Relaxed structures from a DFT study of vanadium (V, which isn't a vacancy) on Al's site in Al7BN8 (Cm)

They can include metastable forms and reference structures, such as a clean host or a free molecule. Learned potentials proposed many of the starting structures, and made any amorphous part.

A periodic cell (Al41B6N48V, charge +2), relaxed in r2SCAN:
96
Lattice="9.7657 0 0.0055 4.8829 -9.1373 0.0027 -0.0177 0 -10.5579" pbc="T T T"
N 8.024 -9.1 -10.512
Al 9.96 -9.131 -10.529
Al 9.825 -6.09 -10.487
N 12.953 -6.099 -10.536
N 8.02 -3.062 -10.531
Al 9.901 -3.054 -10.523
N 7.939 -6.109 -10.304
N 5.569 -7.636 -9.627
V 7.434 -7.613 -9.568
N 10.434 -7.6 -9.621
Al 12.304 -7.588 -9.637
Al 2.524 -4.606 -9.637
N 10.411 -4.582 -9.608
N 5.507 -4.536 -9.634
Al 7.375 -1.556 -9.642
Al 2.482 -1.514 -9.617
N 5.481 -1.547 -9.63
N 10.379 -1.493 -9.622
Al 7.375 -4.472 -9.542
Al 4.953 -4.581 -7.851
Al 4.976 -7.621 -7.806
N 7.973 -7.64 -7.844
Al 9.913 -7.603 -7.85
N 12.839 -7.508 -7.795
N 3.049 -4.71 -7.791
Al 9.854 -4.549 -7.836
N 7.909 -1.647 -7.798
Al 9.812 -1.564 -7.85
Al 4.963 -1.513 -7.843
N 3.023 -1.414 -7.765
N 7.932 -4.379 -7.745
N 10.42 -9.131 -6.989
N 5.559 -6.094 -6.996
N 10.611 -6.082 -7.005
B 12.239 -6.081 -6.979
Al 7.391 -6.021 -6.985
Al 2.497 -3.089 -6.958
N 5.7 -3.044 -7.009
B 7.342 -3.03 -6.977
N 10.43 -3.046 -6.971
N 0.832 -0.049 -6.995
Al 7.383 -0.008 -6.978
B 2.38 -0.249 -6.879
N 12.744 -6.1 -5.393
N 7.862 -3.03 -5.388
N 2.969 -0.055 -5.418
Al 4.873 -6.097 -5.282
N 8.021 -6.102 -5.275
Al 9.899 -6.096 -5.255
Al 9.761 -3.05 -5.258
Al 5.004 -3.046 -5.256
Al 4.885 -0.014 -5.277
N 3.13 -3.061 -5.237
Al 0.099 -0.027 -5.239
N 8.003 -0.009 -5.248
Al 7.358 -7.611 -4.451
Al 12.244 -7.654 -4.371
N 5.489 -7.606 -4.376
N 10.361 -7.646 -4.353
Al 2.484 -4.551 -4.362
N 5.495 -4.599 -4.37
Al 7.369 -4.588 -4.427
Al 7.365 -1.493 -4.353
N 10.37 -4.555 -4.342
Al 2.485 -1.591 -4.333
N 10.377 -1.557 -4.332
N 5.485 -1.503 -4.349
Al 4.924 -7.653 -2.609
Al 9.846 -7.593 -2.579
N 7.893 -7.457 -2.577
N 7.893 -4.748 -2.56
Al 9.845 -4.595 -2.569
Al 4.927 -4.532 -2.607
Al 4.958 -1.535 -2.573
Al 9.832 -1.523 -2.563
N 12.789 -7.749 -2.521
N 3.025 -4.445 -2.512
N 3.039 -1.635 -2.495
N 7.916 -1.41 -2.507
B 7.229 -6.098 -2.166
N 5.737 -6.098 -1.813
N 5.544 -9.13 -1.71
Al 7.371 -9.118 -1.723
N 10.582 -9.133 -1.736
N 10.411 -6.096 -1.675
Al 12.268 -6.1 -1.689
B 2.449 -3.05 -1.707
N 5.541 -3.055 -1.716
Al 7.374 -3.066 -1.693
N 10.584 -3.053 -1.724
B 7.345 -0.007 -1.728
N 2.993 -3.035 -0.112
N 7.886 -0.005 -0.118
Al 5.083 -6.058 -0.016
Al 4.891 -3.042 0
Al 9.772 -0.03 -0.003

A periodic cell (Al104B15N120V, charge +2), relaxed in r2SCAN:
240
Lattice="9.7746 -9.1373 5.2844 -9.7746 -9.1373 -5.2844 4.8652 -9.1373 -10.5552" pbc="T T T"
N -1.734 -16.576 -13.237
Al 0.07 -22.863 -13.141
Al 0.069 -19.786 -13.116
Al -4.777 -16.757 -13.095
Al 0.085 -13.658 -13.121
N -1.885 -19.698 -13.016
N 0.805 -21.322 -12.291
N 0.631 -18.251 -12.287
N -4.209 -15.228 -12.275
N 0.843 -15.189 -12.283
Al -2.377 -15.106 -12.254
B -2.564 -18.666 -12.066
N 2.972 -21.329 -10.684
N -1.939 -18.348 -10.692
N 2.977 -15.223 -10.673
N -1.911 -12.167 -10.669
Al -0.012 -18.29 -10.566
Al -4.892 -15.225 -10.557
Al -0.011 -12.167 -10.554
N 3.183 -24.377 -10.545
Al 0.124 -21.339 -10.529
N 3.122 -18.28 -10.541
N -1.752 -15.236 -10.542
Al 0.129 -15.222 -10.535
N 3.138 -12.168 -10.532
Al 2.503 -22.886 -9.651
Al 2.486 -19.771 -9.651
N 0.59 -16.788 -9.655
Al 2.483 -16.788 -9.658
N -4.281 -16.735 -9.65
Al -2.409 -16.727 -9.661
Al 2.487 -13.663 -9.653
N 5.589 -25.899 -9.623
N 5.515 -22.812 -9.638
N 0.601 -19.781 -9.645
N 5.494 -19.823 -9.643
N 5.491 -16.726 -9.643
N -4.272 -13.73 -9.645
Al -2.39 -13.732 -9.643
N 0.605 -13.671 -9.643
N 5.495 -13.724 -9.638
N 0.609 -10.672 -9.636
Al 2.482 -10.684 -9.65
N 5.498 -10.62 -9.625
Al 4.954 -22.851 -7.856
Al 0.075 -19.819 -7.861
Al 4.955 -19.784 -7.863
Al 9.84 -19.791 -7.852
Al 4.95 -16.769 -7.869
Al 0.063 -16.747 -7.872
Al 9.839 -16.737 -7.856
Al -4.811 -13.689 -7.865
Al 0.066 -13.715 -7.867
Al 4.945 -13.71 -7.865
Al -4.809 -10.668 -7.87
Al 4.918 -10.716 -7.862
Al 0.066 -10.642 -7.863
N 3.048 -22.976 -7.804
N 7.938 -22.623 -7.755
N 7.922 -19.898 -7.8
N 3.035 -19.678 -7.812
N 3.03 -16.884 -7.817
N -1.855 -16.637 -7.822
N 7.922 -16.623 -7.802
N 7.927 -13.851 -7.805
N -1.85 -13.831 -7.805
N 3.03 -13.577 -7.811
N -6.727 -10.754 -7.799
N 3.027 -10.787 -7.805
N -1.853 -10.525 -7.802
N 3.084 -7.508 -7.806
N 0.664 -21.328 -6.998
Al 2.504 -21.323 -6.985
N 5.707 -21.313 -7.016
B 7.346 -21.281 -6.983
N 10.439 -21.29 -6.978
N 0.82 -18.28 -7.031
B 2.451 -18.285 -7.021
N 5.541 -18.273 -7
Al 7.381 -18.263 -6.983
N 10.598 -18.263 -7.006
N -4.066 -15.228 -7.028
B -2.44 -15.228 -7.012
N 0.652 -15.234 -7.014
Al 2.491 -15.234 -7.017
N 5.705 -15.237 -7.024
B 7.337 -15.248 -7.005
N 10.431 -15.23 -6.984
Al 7.373 -12.267 -6.955
B -7.316 -12.171 -7.002
N -4.23 -12.175 -6.999
Al -2.389 -12.178 -6.991
N 0.814 -12.18 -7.025
B 2.441 -12.184 -7.012
N 5.537 -12.204 -6.99
N 5.725 -9.211 -6.973
N -4.074 -9.126 -7.031
B -2.425 -9.133 -7.011
N 0.657 -9.133 -6.997
Al 2.494 -9.141 -6.986
N 2.984 -18.285 -5.422
N 12.768 -18.261 -5.389
N -1.912 -15.232 -5.415
N 7.862 -15.237 -5.4
N -6.787 -12.157 -5.392
N 2.977 -12.174 -5.416
N -1.909 -9.144 -5.407
N 2.987 -6.093 -5.401
N 3.142 -21.32 -5.258
Al 5.019 -21.316 -5.259
Al 0.123 -18.282 -5.278
Al 4.884 -18.277 -5.288
N 8.02 -18.268 -5.256
Al 9.895 -18.266 -5.253
Al -0.017 -15.232 -5.303
N 3.132 -15.228 -5.291
Al 5.012 -15.234 -5.274
Al 9.762 -15.235 -5.273
Al -4.887 -12.183 -5.284
N -1.761 -12.182 -5.262
Al 0.112 -12.176 -5.275
Al 4.872 -12.195 -5.274
Al -9.763 -9.147 -5.294
Al -4.677 -9.127 -5.262
Al -0.005 -9.14 -5.282
N 3.121 -9.142 -5.256
Al 0.145 -6.086 -5.261
N 8.016 -12.211 -5.239
Al 4.979 -9.155 -5.212
N -6.609 -9.087 -5.24
Al 2.486 -16.734 -4.45
N 0.621 -19.817 -4.362
Al 2.501 -19.829 -4.376
N 5.498 -19.767 -4.359
Al 7.379 -19.755 -4.362
Al -2.396 -16.783 -4.381
N 5.492 -16.775 -4.363
Al 7.377 -16.785 -4.368
N 0.612 -16.73 -4.384
N 10.397 -16.723 -4.35
Al 12.273 -16.716 -4.36
N -4.274 -13.68 -4.366
Al -2.397 -13.678 -4.383
N 0.603 -13.73 -4.386
Al 2.477 -13.726 -4.443
N 5.492 -13.693 -4.358
Al 7.377 -13.701 -4.353
N 10.396 -13.746 -4.353
Al -2.39 -10.697 -4.365
N 0.604 -10.639 -4.361
Al 2.481 -10.632 -4.368
N -4.205 -7.588 -4.373
Al -2.33 -7.579 -4.372
N 0.607 -7.64 -4.361
Al 2.489 -7.645 -4.367
N 0.624 -4.539 -4.359
Al 2.503 -4.531 -4.366
Al 7.37 -10.753 -4.311
N -4.292 -10.681 -4.348
N 5.493 -10.705 -4.344
Al -7.275 -10.631 -4.342
V -7.18 -7.56 -4.336
Al 0.053 -16.781 -2.619
Al 9.845 -16.761 -2.576
Al 4.97 -16.723 -2.592
N 3.018 -16.579 -2.576
N 3.012 -13.872 -2.575
Al 0.047 -13.666 -2.619
Al 4.962 -13.726 -2.584
Al 9.854 -13.703 -2.574
Al 0.072 -10.666 -2.582
Al 4.949 -10.657 -2.566
Al -4.699 -7.563 -2.597
Al 0.085 -7.598 -2.576
Al 4.959 -7.626 -2.579
Al 0.094 -4.573 -2.579
N -1.84 -16.873 -2.535
N 7.922 -16.872 -2.519
N -1.851 -13.582 -2.533
N 7.929 -13.589 -2.515
N -1.85 -10.785 -2.524
N 7.929 -10.798 -2.502
N 3.036 -10.552 -2.528
N 3.043 -7.741 -2.529
N -1.835 -7.481 -2.518
N -1.819 -4.679 -2.514
N 3.046 -4.427 -2.517
B 2.364 -15.222 -2.123
N 0.853 -15.226 -1.815
N 0.674 -18.257 -1.714
Al 2.502 -18.245 -1.73
Al -2.372 -15.231 -1.708
N 5.533 -15.225 -1.695
Al 7.39 -15.227 -1.695
N 10.614 -15.236 -1.735
B 12.242 -15.225 -1.711
B -2.428 -12.184 -1.722
N 0.656 -12.19 -1.724
Al 2.49 -12.193 -1.708
N 5.704 -12.195 -1.734
B 7.347 -12.193 -1.706
Al -2.376 -9.132 -1.708
N 0.827 -9.139 -1.741
B 2.455 -9.136 -1.72
N 5.545 -9.141 -1.72
Al 7.384 -9.141 -1.703
B -2.4 -6.065 -1.709
N 0.673 -6.086 -1.718
Al 2.511 -6.088 -1.708
Al -2.363 -3.029 -1.703
N 0.838 -3.03 -1.735
N 7.877 -12.179 -0.117
N 2.99 -9.134 -0.131
Al 0.193 -15.195 -0.018
Al 4.963 -15.208 0.048
N 8.04 -15.216 0.024
Al 0.005 -12.177 -0.003
N 3.153 -12.183 0.009
Al 5.035 -12.173 0.028
Al 9.778 -12.182 0.003
Al 0.137 -9.136 0.017
Al 4.888 -9.132 -0.002
N 8.025 -9.135 0.019
Al 0.011 -6.089 -0.001
N 3.145 -6.087 0.016
Al 5.02 -6.092 0.017
Al 0.145 -3.043 0.018
N 3.058 -15.209 0.12
N 5.534 -13.705 0.944
Al 7.417 -13.725 0.928
Al 2.511 -10.677 0.906
N 5.509 -10.625 0.923
Al 7.39 -10.622 0.915
Al 2.507 -7.58 0.907
N 5.503 -7.636 0.92
Al 2.508 -4.604 0.909
Al 2.522 -13.601 0.993
Al 9.859 -10.644 2.698
N 7.947 -10.52 2.76
B 7.356 -9.13 3.555

A periodic cell (Al104B15N120V, atomic moments summing to 1.8 μB), relaxed in r2SCAN:
240
Lattice="9.7746 -9.1373 5.2844 -9.7746 -9.1373 -5.2844 4.8652 -9.1373 -10.5552" pbc="T T T"
Al 0.058 -22.855 -13.135
Al 0.059 -19.79 -13.133
N -1.856 -19.678 -13.077
Al 0.062 -16.768 -13.106
Al -4.823 -16.742 -13.131
Al 0.057 -13.694 -13.136
N -1.841 -16.904 -12.96
N 0.81 -21.323 -12.291
N 0.652 -18.285 -12.263
N -4.237 -15.227 -12.27
N 0.807 -15.225 -12.288
B -2.439 -18.269 -12.24
Al -2.398 -15.223 -12.237
N 2.968 -21.32 -10.676
N 2.966 -15.228 -10.677
N -1.916 -12.183 -10.679
N -1.917 -18.288 -10.646
Al -4.9 -15.227 -10.555
Al 4.865 -15.229 -10.552
Al -0.016 -12.181 -10.556
N 3.126 -24.362 -10.537
Al 0.119 -21.322 -10.533
Al -0.018 -18.281 -10.547
N 3.126 -18.274 -10.532
N -1.759 -15.222 -10.514
Al 0.116 -15.226 -10.528
N 3.124 -12.182 -10.534
N 5.462 -25.91 -9.632
Al 2.485 -22.876 -9.644
N 5.486 -22.813 -9.633
N 0.607 -19.776 -9.632
Al 2.487 -19.765 -9.643
N 5.486 -19.82 -9.634
N 0.602 -16.778 -9.636
Al 2.484 -16.784 -9.644
N -4.281 -16.724 -9.636
Al -2.399 -16.72 -9.636
N 5.486 -16.724 -9.633
N -4.282 -13.729 -9.636
Al -2.401 -13.732 -9.636
N 0.605 -13.676 -9.634
Al 2.485 -13.672 -9.643
N 5.485 -13.732 -9.634
N 0.605 -10.684 -9.637
Al 2.486 -10.69 -9.645
N 5.487 -10.636 -9.632
Al 4.949 -22.855 -7.855
Al 0.067 -19.81 -7.855
Al 4.949 -19.786 -7.856
Al 9.832 -19.808 -7.852
Al 4.95 -16.763 -7.855
Al 0.066 -16.739 -7.856
Al 9.833 -16.74 -7.852
Al -4.819 -13.692 -7.859
Al 0.067 -13.714 -7.856
Al 4.95 -13.693 -7.855
Al -4.818 -10.671 -7.866
Al 4.952 -10.668 -7.851
Al 0.068 -10.646 -7.859
N 3.032 -22.969 -7.799
N 7.915 -22.722 -7.797
N 7.914 -19.922 -7.796
N 3.033 -19.673 -7.799
N 3.032 -16.876 -7.801
N -1.851 -16.624 -7.794
N 7.915 -16.627 -7.796
N -1.851 -13.826 -7.795
N 7.915 -13.832 -7.795
N 3.033 -13.578 -7.8
N -6.734 -10.792 -7.815
N 3.032 -10.781 -7.8
N -1.849 -10.532 -7.801
N 3.031 -7.488 -7.794
N 0.655 -21.321 -6.991
Al 2.496 -21.322 -6.982
N 5.7 -21.32 -7.012
B 7.329 -21.319 -6.993
N 10.419 -21.319 -6.988
N 0.817 -18.274 -7.015
B 2.448 -18.275 -6.998
N 5.538 -18.275 -6.992
Al 7.379 -18.274 -6.977
N 10.584 -18.274 -7.01
N -4.066 -15.226 -7.016
B -2.435 -15.226 -6.996
N 0.654 -15.227 -6.995
Al 2.495 -15.228 -6.985
N 5.701 -15.228 -7.013
B 7.332 -15.229 -6.994
N 10.421 -15.229 -6.989
B -7.32 -12.185 -7.005
N -4.231 -12.179 -6.995
Al -2.389 -12.178 -6.981
N 0.818 -12.18 -7.016
B 2.449 -12.178 -7
N 5.537 -12.183 -6.991
Al 7.379 -12.185 -6.974
N -4.061 -9.135 -7.027
B -2.434 -9.134 -7.004
N 0.652 -9.136 -6.991
Al 2.494 -9.136 -6.978
N 5.7 -9.139 -7
N 2.976 -18.274 -5.401
N 12.744 -18.275 -5.395
N -1.908 -15.227 -5.398
N 7.862 -15.23 -5.396
N -6.79 -12.192 -5.406
N 2.975 -12.177 -5.404
N -1.92 -9.131 -5.397
N 2.974 -6.09 -5.396
N 3.132 -21.322 -5.257
Al 5.008 -21.32 -5.255
Al 0.127 -18.273 -5.257
Al 4.876 -18.273 -5.277
N 8.018 -18.274 -5.252
Al 9.897 -18.273 -5.251
Al -0.009 -15.226 -5.279
N 3.134 -15.226 -5.26
Al 5.011 -15.227 -5.257
Al 9.763 -15.229 -5.272
Al -4.89 -12.185 -5.279
N -1.75 -12.18 -5.257
Al 0.126 -12.18 -5.26
Al 4.875 -12.181 -5.276
N -6.602 -9.198 -5.299
Al -4.732 -9.154 -5.27
Al -9.769 -9.138 -5.285
Al -0.014 -9.133 -5.276
N 3.13 -9.134 -5.252
Al 0.119 -6.091 -5.255
N 8.017 -12.184 -5.248
Al 5.007 -9.137 -5.247
N 0.611 -19.823 -4.359
Al 2.492 -19.831 -4.371
N 5.496 -19.77 -4.358
Al 7.377 -19.763 -4.363
Al -2.39 -16.783 -4.366
N 5.498 -16.776 -4.359
Al 7.379 -16.783 -4.363
N 0.612 -16.724 -4.361
Al 2.494 -16.716 -4.371
N 10.384 -16.726 -4.352
Al 12.269 -16.717 -4.36
N -4.271 -13.681 -4.359
Al -2.39 -13.672 -4.368
N 0.611 -13.727 -4.364
Al 2.491 -13.731 -4.379
N 5.499 -13.679 -4.361
Al 7.379 -13.675 -4.363
N 10.379 -13.732 -4.35
N -4.263 -10.692 -4.355
Al -2.385 -10.695 -4.362
N 5.491 -10.688 -4.35
Al -7.276 -10.648 -4.365
N 0.608 -10.631 -4.358
Al 2.491 -10.624 -4.366
N -4.323 -7.586 -4.356
Al -2.413 -7.578 -4.364
N 0.607 -7.638 -4.356
Al 2.489 -7.645 -4.364
N 0.607 -4.543 -4.357
Al 2.49 -4.536 -4.365
Al 7.372 -10.7 -4.348
V -7.189 -7.632 -4.35
Al 0.077 -16.759 -2.582
Al 9.846 -16.762 -2.575
Al 4.957 -16.738 -2.583
Al 0.073 -13.689 -2.585
Al 4.958 -13.712 -2.585
Al 9.842 -13.694 -2.573
Al 0.077 -10.67 -2.577
Al 4.954 -10.646 -2.574
Al 0.069 -7.601 -2.579
Al 4.956 -7.623 -2.574
Al 0.072 -4.579 -2.577
N -1.841 -16.876 -2.523
N 7.928 -16.875 -2.518
N 3.043 -16.625 -2.531
N 3.041 -13.811 -2.548
N -1.843 -13.578 -2.524
N 7.925 -13.58 -2.516
N -1.839 -10.785 -2.52
N 7.924 -10.788 -2.509
N 3.037 -10.529 -2.521
N 3.039 -7.736 -2.52
N -1.854 -7.489 -2.525
N -1.845 -4.693 -2.521
N 3.037 -4.445 -2.52
N 0.664 -18.273 -1.718
Al 2.501 -18.278 -1.727
Al -2.378 -15.227 -1.706
N 0.822 -15.22 -1.747
B 2.458 -15.196 -1.737
N 5.55 -15.226 -1.723
Al 7.389 -15.228 -1.702
N 10.59 -15.228 -1.727
B 12.221 -15.228 -1.709
B -2.426 -12.184 -1.719
N 0.663 -12.182 -1.715
Al 2.504 -12.177 -1.707
N 5.709 -12.183 -1.733
B 7.339 -12.183 -1.712
Al -2.376 -9.141 -1.701
N 0.823 -9.134 -1.736
B 2.455 -9.132 -1.718
N 5.545 -9.136 -1.711
Al 7.386 -9.137 -1.696
B -2.43 -6.088 -1.718
N 0.658 -6.091 -1.714
Al 2.5 -6.092 -1.701
Al -2.38 -3.044 -1.704
N 0.825 -3.045 -1.736
N 2.995 -15.148 -0.199
N 7.866 -12.183 -0.114
N 2.983 -9.132 -0.12
Al 0.141 -15.222 0.014
Al 4.883 -15.207 -0.013
N 8.012 -15.231 0.031
Al 0.002 -12.18 0.001
N 3.144 -12.166 0.021
Al 5.019 -12.177 0.025
Al 9.765 -12.183 0.007
Al 0.137 -9.135 0.023
Al 4.883 -9.134 0.005
N 8.024 -9.136 0.029
N 3.141 -6.092 0.024
Al 5.018 -6.091 0.026
Al 0.135 -3.046 0.022
Al 2.5 -13.655 0.907
N 5.502 -13.727 0.926
Al 7.383 -13.735 0.919
Al 2.501 -10.685 0.914
N 5.505 -10.63 0.925
Al 7.385 -10.626 0.918
Al 2.502 -7.581 0.915
N 5.504 -7.639 0.925
Al 2.501 -4.605 0.915
Al 9.849 -10.648 2.704
N 7.932 -10.535 2.761
B 7.349 -9.136 3.564

A periodic cell (Al104B15N120V, charge -2, atomic moments summing to 1.8 μB), relaxed in r2SCAN:
240
Lattice="9.7746 -9.1373 5.2844 -9.7746 -9.1373 -5.2844 4.8652 -9.1373 -10.5552" pbc="T T T"
Al -0.021 -13.725 -13.156
Al 0.056 -22.85 -13.14
Al 0.044 -19.781 -13.141
N -1.86 -19.735 -13.08
Al -4.785 -16.736 -13.149
Al -0.007 -16.728 -13.115
N -1.862 -17.037 -12.838
Al -2.356 -15.221 -12.415
N 0.807 -21.319 -12.295
N 0.643 -18.272 -12.277
N -4.227 -15.219 -12.278
N 0.827 -15.219 -12.281
B -2.451 -18.293 -12.215
N 2.972 -21.314 -10.686
N 2.972 -15.227 -10.675
N -1.93 -18.328 -10.599
Al -0.035 -18.28 -10.565
Al -4.884 -15.224 -10.578
N -1.774 -15.209 -10.579
Al -0.031 -12.175 -10.568
N -1.928 -12.138 -10.64
N 3.134 -24.355 -10.548
Al 0.116 -21.321 -10.538
N 3.121 -18.269 -10.543
Al 0.092 -15.221 -10.549
N 3.118 -12.184 -10.546
Al 2.485 -19.764 -9.656
Al 2.47 -16.781 -9.66
Al -2.401 -16.709 -9.685
Al -2.406 -13.729 -9.679
Al 2.473 -13.67 -9.658
Al 2.489 -10.685 -9.66
N 5.453 -25.912 -9.637
Al 2.503 -22.875 -9.649
N 5.486 -22.812 -9.634
N 0.605 -19.774 -9.64
N 5.477 -19.815 -9.635
N 0.59 -16.774 -9.648
N -4.287 -16.724 -9.644
N 5.484 -16.724 -9.639
N -4.29 -13.721 -9.644
N 0.595 -13.674 -9.645
N 5.483 -13.731 -9.64
N 0.607 -10.679 -9.644
N 5.477 -10.642 -9.637
Al 4.973 -22.848 -7.857
Al 0.062 -19.813 -7.865
Al 4.941 -19.771 -7.857
Al 9.818 -19.81 -7.855
Al 4.938 -16.755 -7.864
Al 0.05 -16.736 -7.873
Al 9.832 -16.739 -7.855
Al -4.822 -13.688 -7.87
Al 0.051 -13.71 -7.873
Al 4.94 -13.693 -7.864
Al -4.836 -10.659 -7.86
Al 4.948 -10.672 -7.857
Al 0.066 -10.639 -7.869
N 3.036 -22.965 -7.799
N 7.909 -19.856 -7.792
N 3.022 -19.665 -7.808
N 3.02 -16.873 -7.817
N -1.865 -16.617 -7.814
N 7.912 -16.611 -7.8
N -1.865 -13.826 -7.813
N 7.912 -13.845 -7.799
N 3.022 -13.577 -7.815
N -6.749 -10.792 -7.819
N 3.024 -10.783 -7.81
N -1.852 -10.521 -7.797
N 3.036 -7.482 -7.789
N 7.87 -22.535 -7.705
N 0.654 -21.319 -6.996
Al 2.498 -21.321 -6.989
N 5.671 -21.281 -6.999
B 7.325 -21.274 -6.978
N 10.403 -21.33 -7.001
N 0.803 -18.271 -7.027
B 2.438 -18.277 -7.011
N 5.527 -18.256 -6.992
N 10.58 -18.272 -7.014
Al 7.372 -18.247 -6.974
N -4.076 -15.224 -7.024
B -2.444 -15.224 -7.014
N 0.64 -15.224 -7.01
Al 2.481 -15.226 -7.004
N 5.695 -15.225 -7.021
B 7.335 -15.226 -7.005
N 10.422 -15.226 -6.996
B -7.324 -12.178 -7.008
N -4.239 -12.175 -7.002
Al -2.398 -12.175 -6.996
N 0.806 -12.176 -7.028
B 2.441 -12.169 -7.013
N 5.529 -12.192 -6.992
Al 7.374 -12.202 -6.977
N 5.674 -9.163 -6.987
N -4.06 -9.131 -7.027
B -2.438 -9.13 -7.001
N 0.655 -9.134 -6.993
Al 2.502 -9.13 -6.983
N 2.965 -18.275 -5.422
N 12.748 -18.276 -5.408
N -1.92 -15.225 -5.409
N 7.867 -15.228 -5.399
N -6.799 -12.192 -5.412
N 2.966 -12.172 -5.425
N -1.913 -9.127 -5.398
N 2.98 -6.089 -5.398
N 3.12 -21.315 -5.258
Al 4.999 -21.306 -5.253
Al 0.113 -18.274 -5.268
Al 4.867 -18.262 -5.278
Al 9.897 -18.265 -5.253
Al -0.021 -15.225 -5.292
N 3.122 -15.225 -5.284
Al 5.001 -15.225 -5.263
Al 9.772 -15.228 -5.274
Al -4.903 -12.176 -5.284
N -1.76 -12.176 -5.269
Al 0.114 -12.174 -5.272
Al 4.867 -12.188 -5.279
N -6.618 -9.187 -5.301
Al -4.772 -9.152 -5.273
Al -0.014 -9.128 -5.278
Al 0.115 -6.092 -5.257
N 8.015 -18.256 -5.247
N 8.011 -12.197 -5.245
N 3.121 -9.139 -5.247
Al 4.999 -9.143 -5.247
N 0.602 -19.819 -4.366
Al 2.483 -19.825 -4.372
N 5.48 -19.754 -4.351
Al 7.365 -19.741 -4.351
Al -2.398 -16.783 -4.374
N 5.497 -16.766 -4.362
Al 7.376 -16.771 -4.358
N 0.597 -16.723 -4.381
Al 2.481 -16.721 -4.393
N 10.398 -16.721 -4.354
Al 12.299 -16.713 -4.363
N -4.281 -13.679 -4.368
Al -2.399 -13.666 -4.377
N 0.595 -13.723 -4.383
Al 2.476 -13.723 -4.409
N 5.496 -13.684 -4.362
Al 7.375 -13.684 -4.359
N 10.386 -13.729 -4.353
N -4.266 -10.692 -4.362
Al -2.395 -10.686 -4.37
Al -7.281 -10.616 -4.368
N 0.603 -10.632 -4.362
Al 2.485 -10.63 -4.362
N -4.328 -7.603 -4.365
Al -2.437 -7.578 -4.365
N 0.614 -7.635 -4.358
Al 2.495 -7.641 -4.369
N 0.61 -4.544 -4.361
Al 2.494 -4.537 -4.372
N 5.474 -10.7 -4.343
Al 7.359 -10.722 -4.333
V -7.063 -7.474 -4.249
Al 0.07 -16.757 -2.591
Al 9.852 -16.758 -2.578
Al 4.943 -16.732 -2.579
N 3.037 -16.65 -2.586
N 3.031 -13.785 -2.609
Al 0.063 -13.686 -2.596
Al 4.943 -13.72 -2.582
Al 9.844 -13.695 -2.576
Al 0.071 -10.672 -2.58
Al 4.941 -10.655 -2.568
Al 0.064 -7.601 -2.586
Al 4.956 -7.623 -2.586
Al 0.07 -4.578 -2.582
N -1.851 -16.876 -2.536
N 7.931 -16.867 -2.517
N -1.853 -13.571 -2.538
N 7.925 -13.584 -2.514
N -1.842 -10.78 -2.529
N 7.918 -10.798 -2.502
N 3.027 -10.535 -2.512
N 3.039 -7.737 -2.523
N -1.849 -7.488 -2.532
N -1.837 -4.692 -2.525
N 3.036 -4.449 -2.527
N 0.797 -15.216 -1.783
B 2.449 -15.178 -1.777
N 0.653 -18.272 -1.732
Al 2.494 -18.26 -1.707
Al -2.372 -15.224 -1.709
N 5.542 -15.226 -1.711
Al 7.375 -15.227 -1.693
N 10.589 -15.225 -1.727
B 12.231 -15.23 -1.715
B -2.43 -12.179 -1.725
N 0.657 -12.182 -1.722
Al 2.499 -12.203 -1.684
N 5.701 -12.185 -1.729
B 7.334 -12.185 -1.704
Al -2.393 -9.132 -1.713
N 0.819 -9.133 -1.741
B 2.451 -9.142 -1.718
N 5.537 -9.136 -1.717
Al 7.378 -9.134 -1.712
B -2.435 -6.084 -1.721
N 0.659 -6.092 -1.719
Al 2.5 -6.092 -1.708
Al -2.401 -3.051 -1.716
N 0.819 -3.045 -1.744
N 2.984 -15.102 -0.363
N 7.871 -12.183 -0.116
N 2.976 -9.139 -0.122
Al 0.029 -18.257 0.003
Al 0.179 -15.234 0.018
Al 4.825 -15.197 0.021
N 8.012 -15.231 0.035
Al 0.017 -12.192 0.004
N 3.124 -12.203 0.048
Al 4.992 -12.184 0.031
Al 9.765 -12.184 0.004
Al 0.132 -9.137 0.018
Al 4.874 -9.138 0
N 8.011 -9.136 0.017
Al -0.001 -6.09 -0.002
N 3.134 -6.094 0.02
Al 5.01 -6.089 0.018
Al 0.13 -3.042 0.015
N 5.512 -13.708 0.922
Al 7.371 -13.734 0.921
Al 2.496 -10.709 0.926
N 5.496 -10.628 0.918
Al 7.375 -10.63 0.911
Al 2.499 -7.586 0.911
N 5.494 -7.637 0.917
Al 2.498 -4.598 0.91
Al 2.536 -13.795 0.979
Al 9.841 -10.644 2.701
N 7.924 -10.539 2.752
B 7.347 -9.137 3.562
